Relaxed structures: P3121 GaAsO4(01-12) on Pca21 ZrO2(110)

1 cell of GaAsO4(01-12) on 2 of ZrO2(110), with [2-1-10] along [001]; the film is strained by +3.2% and +2.5% in the plane and −0.7% along its normal. The learned potential PET-MAD placed the film on the substrate, for up to three pairs of terminations. DFT then relaxed up to 6 Å on each side of the interface, with the rest of the substrate held and the rest of the film rigid, and the same atoms of each slab alone.

The interface (18 As, 18 Ga, 152 O and 40 Zr atoms), relaxed in r2SCAN+rVV10:
228
Lattice="5.0854 0 0 0 14.6202 0 0 0 51.2" pbc="T T F"
O 3.441 0.464 6.799
O 1.215 3.359 6.766
O 3.441 7.774 6.799
O 1.215 10.669 6.766
O 3.852 3.262 6.973
O 3.852 10.572 6.973
Zr 5.019 1.582 7.247
Zr 0.037 4.946 7.215
Zr 5.019 8.892 7.247
Zr 0.037 12.256 7.215
O 0.856 6.869 7.308
O 0.856 14.179 7.308
O 3.312 5.369 8.128
O 3.312 12.679 8.128
Zr 2.553 3.383 8.551
Zr 2.57 7.21 8.563
Zr 2.553 10.693 8.551
Zr 2.57 14.52 8.563
O 1.28 1.692 8.876
O 1.28 9.002 8.876
O 3.845 1.618 8.996
O 0.772 4.556 8.988
O 3.845 8.928 8.996
O 0.772 11.866 8.988
O 3.262 3.972 10.417
O 1.264 6.861 10.369
O 3.262 11.282 10.417
O 1.264 14.171 10.369
O 3.811 6.755 10.532
O 3.811 14.065 10.532
Zr 0.03 1.262 10.683
Zr 0.03 8.573 10.683
Zr 5.068 5.088 10.827
Zr 5.068 12.398 10.827
O 0.712 3.098 11.283
O 0.712 10.408 11.283
O 3.252 1.59 11.734
O 3.252 8.9 11.734
Zr 2.551 6.93 12.246
Zr 2.551 14.24 12.246
Zr 2.551 3.395 12.371
Zr 2.551 10.706 12.371
O 1.272 5.247 12.498
O 1.272 12.557 12.498
O 0.709 0.696 12.593
O 3.814 5.114 12.626
O 0.709 8.007 12.593
O 3.814 12.424 12.626
O 1.272 3.077 14.043
O 1.272 10.387 14.043
O 3.252 0.184 14.076
O 3.252 7.495 14.076
O 3.814 2.944 14.171
O 3.814 10.254 14.171
Zr 0.008 4.796 14.297
Zr 0.008 12.106 14.297
Zr 0.008 1.261 14.422
Zr 0.008 8.571 14.422
O 0.709 6.601 14.934
O 0.709 13.911 14.934
O 3.252 5.098 15.386
O 3.252 12.409 15.386
Zr 2.551 3.129 15.898
Zr 2.551 10.439 15.898
Zr 2.551 6.904 16.023
Zr 2.551 14.214 16.023
O 1.272 1.446 16.15
O 1.272 8.756 16.15
O 0.709 4.205 16.245
O 0.709 11.515 16.245
O 3.814 1.312 16.278
O 3.814 8.623 16.278
O 3.252 3.693 17.728
O 1.272 6.585 17.695
O 3.252 11.003 17.728
O 1.272 13.895 17.695
O 3.814 6.452 17.823
O 3.814 13.762 17.823
Zr 0.008 0.994 17.949
Zr 0.008 8.304 17.949
Zr 0.008 4.769 18.074
Zr 0.008 12.079 18.074
O 0.709 2.799 18.586
O 0.709 10.109 18.586
O 3.265 8.601 19.01
O 3.277 1.292 19.061
Zr 2.55 6.621 19.527
Zr 2.551 13.972 19.555
Zr 2.536 3.109 19.676
Zr 2.522 10.399 19.655
O 1.276 12.285 19.731
O 1.26 4.971 19.784
O 0.795 0.453 19.936
O 0.817 7.803 19.922
O 3.797 12.116 19.869
O 3.812 4.789 19.955
O 3.411 7.047 21.325
O 3.811 9.903 21.326
O 3.798 2.647 21.423
O 1.274 2.895 21.428
O 3.493 14.294 21.394
O 1.26 10.329 21.535
Zr 5.021 11.964 21.504
Zr 5.01 4.519 21.696
Zr 0.021 8.312 21.747
Zr 0.054 0.981 21.831
O 0.785 6.264 22.268
O 0.901 13.508 22.276
O 3.401 11.975 22.689
O 3.293 4.769 22.942
Zr 2.671 10.069 23.141
Zr 2.544 2.743 23.161
Zr 2.562 6.749 23.218
O 1.412 1.066 23.318
O 1.371 8.488 23.261
Zr 2.735 13.981 23.343
O 3.85 1.156 23.494
O 3.841 8.408 23.466
O 0.548 3.704 23.726
O 1.472 11.447 24.397
O 3.957 13.232 24.747
O 2.111 6.102 25.11
Ga 4.851 3.625 25.36
O 2.965 3.01 25.534
O 5.034 7.652 25.747
O 2.956 9.816 25.689
O 2.315 0.339 25.939
As 1.819 11.095 26.003
O 0.441 2.213 26.316
As 0.967 6.419 26.278
Ga 3.563 13.646 26.394
As 2.064 1.879 26.536
O 0.005 5.049 26.53
Ga 4.425 9.131 26.597
O 0.459 10.564 26.809
O 2.432 12.283 27.018
O 1.871 6.937 27.596
O 4.715 14.157 27.7
O 2.354 1.842 28.206
O 4.442 8.574 28.339
O 0.037 3.301 29.109
O 2.684 10.47 29.102
Ga 1.994 6.422 29.345
As 4.542 13.711 29.319
Ga 1.075 1.857 29.581
O 2.933 4.859 29.559
O 0.255 12.254 29.584
As 3.599 9.167 29.655
O 2.921 13.492 29.727
O 0.264 6.04 29.796
As 4.531 4.584 30.018
Ga 2.005 11.915 29.994
O 0.039 0.395 30.206
O 2.624 7.918 30.188
O 4.633 9.594 30.917
O 2.141 2.212 31.034
O 4.683 4.148 31.635
O 2.093 11.4 31.757
O 2.578 5.967 32.465
O 0.071 13.064 32.486
As 1.967 1.752 32.653
Ga 4.527 9.065 32.678
O 2.802 0.313 32.902
Ga 3.546 4.491 33.032
O 0.355 7.488 32.97
As 1.064 11.803 33.034
O 0.355 1.496 33.094
O 2.804 8.668 33.166
As 1.966 7.231 33.412
Ga 4.526 14.54 33.389
O 2.582 3.013 33.601
O 0.081 10.536 33.583
O 2.09 12.212 34.312
O 4.683 4.83 34.429
O 2.14 6.766 35.029
O 4.635 14.018 35.152
O 2.614 1.061 35.881
O 0.035 8.585 35.86
As 4.51 4.369 36.048
Ga 1.985 11.683 36.072
O 0.259 2.931 36.297
Ga 1.004 7.109 36.426
O 2.897 10.106 36.365
As 3.607 14.421 36.429
O 2.898 4.113 36.489
O 0.261 11.286 36.56
Ga 1.983 2.538 36.784
As 4.509 9.849 36.807
O 0.039 5.631 36.996
O 2.624 13.154 36.977
O 4.633 0.209 37.706
O 2.141 7.447 37.824
O 4.683 9.384 38.424
O 2.093 2.015 38.547
O 0.071 3.679 39.276
O 2.578 11.202 39.255
As 1.967 6.987 39.443
O 0.373 12.69 39.504
Ga 4.527 14.301 39.467
O 2.891 5.605 39.598
As 1.08 2.436 39.812
Ga 3.58 9.805 39.802
O 2.75 13.951 39.828
O 0.397 6.727 39.965
As 1.928 12.521 40.111
O 0.096 1.173 40.302
Ga 4.541 5.106 40.265
O 2.538 8.312 40.448
O 2.12 2.865 41.059
O 4.702 10.26 41.156
O 1.956 12.128 41.777
O 4.729 13.859 41.834
O 4.559 4.599 41.989
O 2.404 6.151 42.347
Ga 2.171 7.893 42.477
Ga 2.111 2.364 42.834
As 4.646 9.712 42.757
O 0.451 8.303 42.889
Ga 0.554 12.585 42.893
As 4.63 0.387 43.14
O 0.369 1.84 43.154
O 3.067 9.309 43.182
O 3.003 0.785 43.298
As 3.541 5.164 43.264
O 0.054 11.012 43.697
O 2.65 3.801 43.762
O 0.245 13.873 44.23
O 4.252 5.998 44.441

The strained slab of P3121 GaAsO4(01-12) alone (18 As, 18 Ga and 72 O atoms), relaxed in r2SCAN+rVV10:
108
Lattice="5.0854 0 0 0 14.6202 0 0 0 33.6" pbc="T T F"
O 1.516 5.474 7.161
O 2.712 12.366 7.327
O 0.073 7.82 7.762
O 2.574 0.633 7.861
As 0.913 6.437 8.303
O 0.409 10.839 8.29
O 0.509 2.347 8.398
O 2.858 9.776 8.391
As 2.037 11.234 8.426
Ga 3.054 13.664 8.649
O 2.979 3.336 8.746
Ga 4.601 9.253 8.7
As 2.085 1.925 8.813
Ga 4.706 3.761 9.107
O 4.869 5.518 9.298
O 2.004 7.013 9.515
O 2.166 12.373 9.737
O 4.471 14.091 9.761
O 2.113 1.328 10.398
O 4.63 8.73 10.468
O 0.043 3.375 11.121
Ga 2.014 6.503 11.239
O 2.602 10.405 11.237
As 4.446 13.689 11.423
O 2.987 4.933 11.594
Ga 0.991 1.812 11.744
As 3.602 9.155 11.729
O 0.172 12.246 11.694
O 0.401 6.086 12.036
Ga 1.958 11.925 12.035
O 2.898 13.523 12.049
As 4.556 4.712 12.135
O 0.027 0.371 12.277
O 2.612 7.895 12.258
O 4.621 9.57 12.987
O 2.128 2.188 13.104
O 4.671 4.125 13.705
O 2.08 11.376 13.828
O 2.566 5.943 14.536
O 0.059 13.04 14.557
As 1.955 1.728 14.724
Ga 4.515 9.042 14.748
O 2.789 0.289 14.973
O 0.343 7.465 15.041
Ga 3.534 4.467 15.102
As 1.052 11.78 15.104
O 0.343 1.472 15.164
O 2.791 8.644 15.236
As 1.954 7.207 15.483
Ga 4.514 14.516 15.46
O 2.57 2.989 15.671
O 0.069 10.512 15.653
O 2.078 12.188 16.382
O 4.671 4.806 16.499
O 2.128 6.742 17.1
O 4.623 13.994 17.223
O 0.023 8.561 17.931
O 2.602 1.038 17.952
As 4.498 4.345 18.119
Ga 1.973 11.659 18.143
O 0.247 2.907 18.368
O 2.885 10.082 18.436
Ga 0.992 7.085 18.497
As 3.594 14.397 18.499
O 2.885 4.09 18.559
O 0.249 11.262 18.631
Ga 1.971 2.514 18.855
As 4.497 9.825 18.878
O 2.612 13.13 19.048
O 0.027 5.607 19.066
O 4.621 0.185 19.777
O 2.128 7.424 19.894
O 4.671 9.36 20.495
O 2.08 1.992 20.617
O 0.059 3.655 21.347
O 2.566 11.178 21.326
As 1.955 6.963 21.513
Ga 4.515 14.277 21.538
O 0.361 12.666 21.574
O 2.879 5.581 21.669
As 1.068 2.412 21.883
Ga 3.568 9.781 21.872
O 2.738 13.927 21.899
O 0.385 6.704 22.036
As 1.916 12.497 22.181
Ga 4.529 5.082 22.336
O 0.084 1.149 22.373
O 2.526 8.288 22.518
O 2.108 2.841 23.13
O 4.69 10.236 23.226
O 1.944 12.104 23.848
O 4.717 13.836 23.904
O 4.546 4.575 24.06
O 2.392 6.128 24.417
Ga 2.159 7.87 24.547
As 4.634 9.688 24.828
Ga 2.099 2.34 24.905
O 0.439 8.279 24.96
Ga 0.542 12.561 24.963
As 4.618 0.363 25.211
O 0.357 1.817 25.225
As 3.529 5.14 25.335
O 3.055 9.286 25.253
O 2.991 0.761 25.369
O 2.638 3.777 25.833
O 0.042 10.988 25.768
O 0.233 13.849 26.3
O 4.239 5.974 26.512

The interface (18 As, 18 Ga, 152 O and 40 Zr atoms), relaxed in r2SCAN+rVV10:
228
Lattice="5.0854 0 0 0 14.6202 0 0 0 51.84" pbc="T T F"
O 2.822 5.507 6.761
O 2.822 12.817 6.761
Zr 2.353 3.627 7.528
Zr 2.353 10.938 7.528
O 3.853 1.582 7.631
O 1.371 1.667 7.649
O 3.853 8.893 7.631
O 1.371 8.977 7.649
Zr 2.623 7.285 7.692
Zr 2.623 14.595 7.692
O 0.573 4.38 7.792
O 0.573 11.69 7.792
O 1.244 6.842 9.149
O 1.244 14.152 9.149
O 3.165 4.057 9.231
O 3.165 11.367 9.231
Zr 0.017 1.344 9.266
O 3.82 6.774 9.324
Zr 0.017 8.654 9.266
O 3.82 14.084 9.324
Zr 0.008 5.056 9.587
Zr 0.008 12.366 9.587
O 0.665 3.089 10.11
O 0.665 10.399 10.11
O 3.212 1.618 10.475
O 3.212 8.928 10.475
Zr 2.52 6.98 11.063
Zr 2.52 14.29 11.063
Zr 2.534 3.383 11.193
Zr 2.534 10.694 11.193
O 1.275 5.254 11.3
O 1.275 12.564 11.3
O 0.701 0.701 11.37
O 3.812 5.104 11.416
O 0.701 8.011 11.37
O 3.812 12.414 11.416
O 1.272 3.077 12.832
O 1.272 10.387 12.832
O 3.252 0.184 12.865
O 3.252 7.495 12.865
O 3.814 2.944 12.96
O 3.814 10.254 12.96
Zr 0.008 4.796 13.086
Zr 0.008 12.106 13.086
Zr 0.008 1.261 13.211
Zr 0.008 8.571 13.211
O 0.709 6.601 13.723
O 0.709 13.911 13.723
O 3.252 5.098 14.175
O 3.252 12.409 14.175
Zr 2.551 3.129 14.688
Zr 2.551 10.439 14.688
Zr 2.551 6.904 14.813
Zr 2.551 14.214 14.813
O 1.272 1.446 14.939
O 1.272 8.756 14.939
O 0.709 4.205 15.034
O 0.709 11.515 15.034
O 3.814 1.312 15.067
O 3.814 8.623 15.067
O 3.252 3.693 16.517
O 1.272 6.585 16.484
O 3.252 11.003 16.517
O 1.272 13.895 16.484
O 3.814 6.452 16.612
O 3.814 13.762 16.612
Zr 0.008 0.994 16.738
Zr 0.008 8.304 16.738
Zr 0.008 4.769 16.863
Zr 0.008 12.079 16.863
O 0.709 2.799 17.376
O 0.709 10.109 17.376
O 3.252 1.297 17.828
O 3.252 8.607 17.828
Zr 2.551 6.637 18.34
Zr 2.551 13.947 18.34
Zr 2.551 3.102 18.465
Zr 2.551 10.412 18.465
O 1.272 4.954 18.591
O 1.272 12.264 18.591
O 0.709 0.403 18.686
O 3.814 4.821 18.719
O 0.709 7.713 18.686
O 3.814 12.131 18.719
O 1.301 2.782 20.138
O 1.253 10.082 20.117
O 3.223 14.517 20.111
O 3.269 7.114 20.228
O 3.843 2.732 20.331
O 3.795 9.945 20.27
Zr 0.093 4.504 20.372
Zr 5.072 11.802 20.354
Zr 5.071 0.957 20.478
Zr 5.075 8.259 20.518
O 0.77 6.341 20.992
O 0.644 13.635 21
O 3.223 12.136 21.426
O 3.673 4.791 21.909
Zr 2.51 10.171 22.013
Zr 2.717 2.816 22.111
Zr 2.449 13.87 22.148
O 3.713 0.911 22.212
O 1.223 1.248 22.294
O 1.143 4.177 22.256
Zr 2.491 6.61 22.267
O 1.207 8.498 22.302
O 0.647 11.209 22.298
O 3.756 8.355 22.436
O 4.103 2.832 23.681
O 3.177 10.845 23.731
O 1.112 13.57 23.728
Zr 4.991 0.619 23.848
Zr 4.991 4.663 23.786
O 3.712 13.618 23.84
O 3.772 6.296 23.947
O 1.16 6.462 23.878
Zr 4.98 8.032 24.049
Zr 4.837 11.89 23.952
O 1.802 3.713 24.723
O 0.509 9.999 24.878
O 3.269 8.574 25.505
O 0.304 1.18 25.657
O 4.323 4.298 26.073
As 2.665 3.711 26.153
O 2.475 13.865 26.326
O 4.596 12.152 26.365
O 0.036 7.053 26.468
Ga 0.607 10.575 26.592
Ga 1.549 0.778 26.836
O 2.711 2.244 26.993
As 3.926 8.192 26.972
O 2.01 4.928 27.121
Ga 0.267 5.404 27.247
O 2.217 11.157 27.196
As 3.123 12.582 27.162
O 4.837 9.422 27.72
O 2.894 7.584 28.154
O 0.636 0.222 28.34
O 3.267 13.112 28.744
O 0.23 5.698 29.067
O 2.303 3.985 29.749
O 5.022 11.148 29.769
As 0.513 0.719 29.931
Ga 3.008 8.022 29.947
O 4.702 2.154 30.032
O 2.079 9.577 30.234
As 1.363 5.287 30.266
Ga 4.033 12.588 30.304
O 2.06 1.008 30.524
O 4.728 8.379 30.461
Ga 3.024 2.556 30.645
As 0.475 9.832 30.669
O 2.377 6.547 30.826
O 4.961 14.07 30.845
O 0.367 4.872 31.555
O 2.86 12.253 31.673
O 0.318 10.317 32.273
O 2.908 3.065 32.396
O 4.929 1.401 33.125
O 2.423 8.498 33.104
Ga 0.473 5.4 33.316
As 3.033 12.714 33.292
O 2.199 14.152 33.541
O 4.646 6.977 33.609
As 3.937 2.662 33.673
Ga 1.454 9.974 33.67
O 4.646 12.97 33.732
O 2.197 5.797 33.804
Ga 0.475 14.545 34.028
As 3.034 7.234 34.051
O 4.919 3.929 34.221
O 2.418 11.452 34.24
O 2.91 2.254 34.95
O 0.317 9.636 35.067
O 2.86 7.699 35.668
O 0.365 0.447 35.791
O 4.965 5.881 36.499
O 2.387 13.404 36.52
Ga 3.016 2.782 36.711
As 0.49 10.096 36.687
O 4.742 11.534 36.936
O 2.103 4.359 37.004
As 1.394 0.044 37.068
Ga 3.997 7.357 37.065
O 2.103 10.352 37.127
O 4.74 3.18 37.199
As 0.491 4.617 37.446
Ga 3.017 11.928 37.423
O 2.377 1.312 37.616
O 4.961 8.835 37.635
O 0.367 14.256 38.345
O 2.86 7.018 38.462
O 0.318 5.082 39.063
O 2.908 12.45 39.186
O 2.423 3.263 39.894
O 4.929 10.786 39.915
Ga 0.473 0.165 40.106
O 4.628 1.775 40.142
As 3.033 7.478 40.081
O 2.109 8.861 40.237
Ga 1.42 4.661 40.44
O 2.25 0.515 40.467
As 3.92 12.029 40.451
O 4.603 7.738 40.604
As 3.072 1.945 40.75
Ga 0.459 9.359 40.904
O 4.904 13.293 40.941
O 2.462 6.153 41.087
O 2.88 11.601 41.698
O 0.298 4.206 41.794
O 3.044 2.338 42.416
O 0.271 0.606 42.472
O 0.442 9.866 42.628
O 2.597 8.314 42.985
Ga 2.829 6.572 43.115
As 0.354 4.754 43.396
Ga 4.446 1.88 43.532
O 4.549 6.163 43.528
Ga 2.889 12.102 43.473
O 1.933 5.156 43.821
O 4.631 12.625 43.793
As 0.37 14.079 43.779
As 1.459 9.302 43.903
O 1.997 13.68 43.937
O 4.946 3.454 44.336
O 2.351 10.664 44.401
O 4.755 0.593 44.869
O 0.749 8.467 45.08
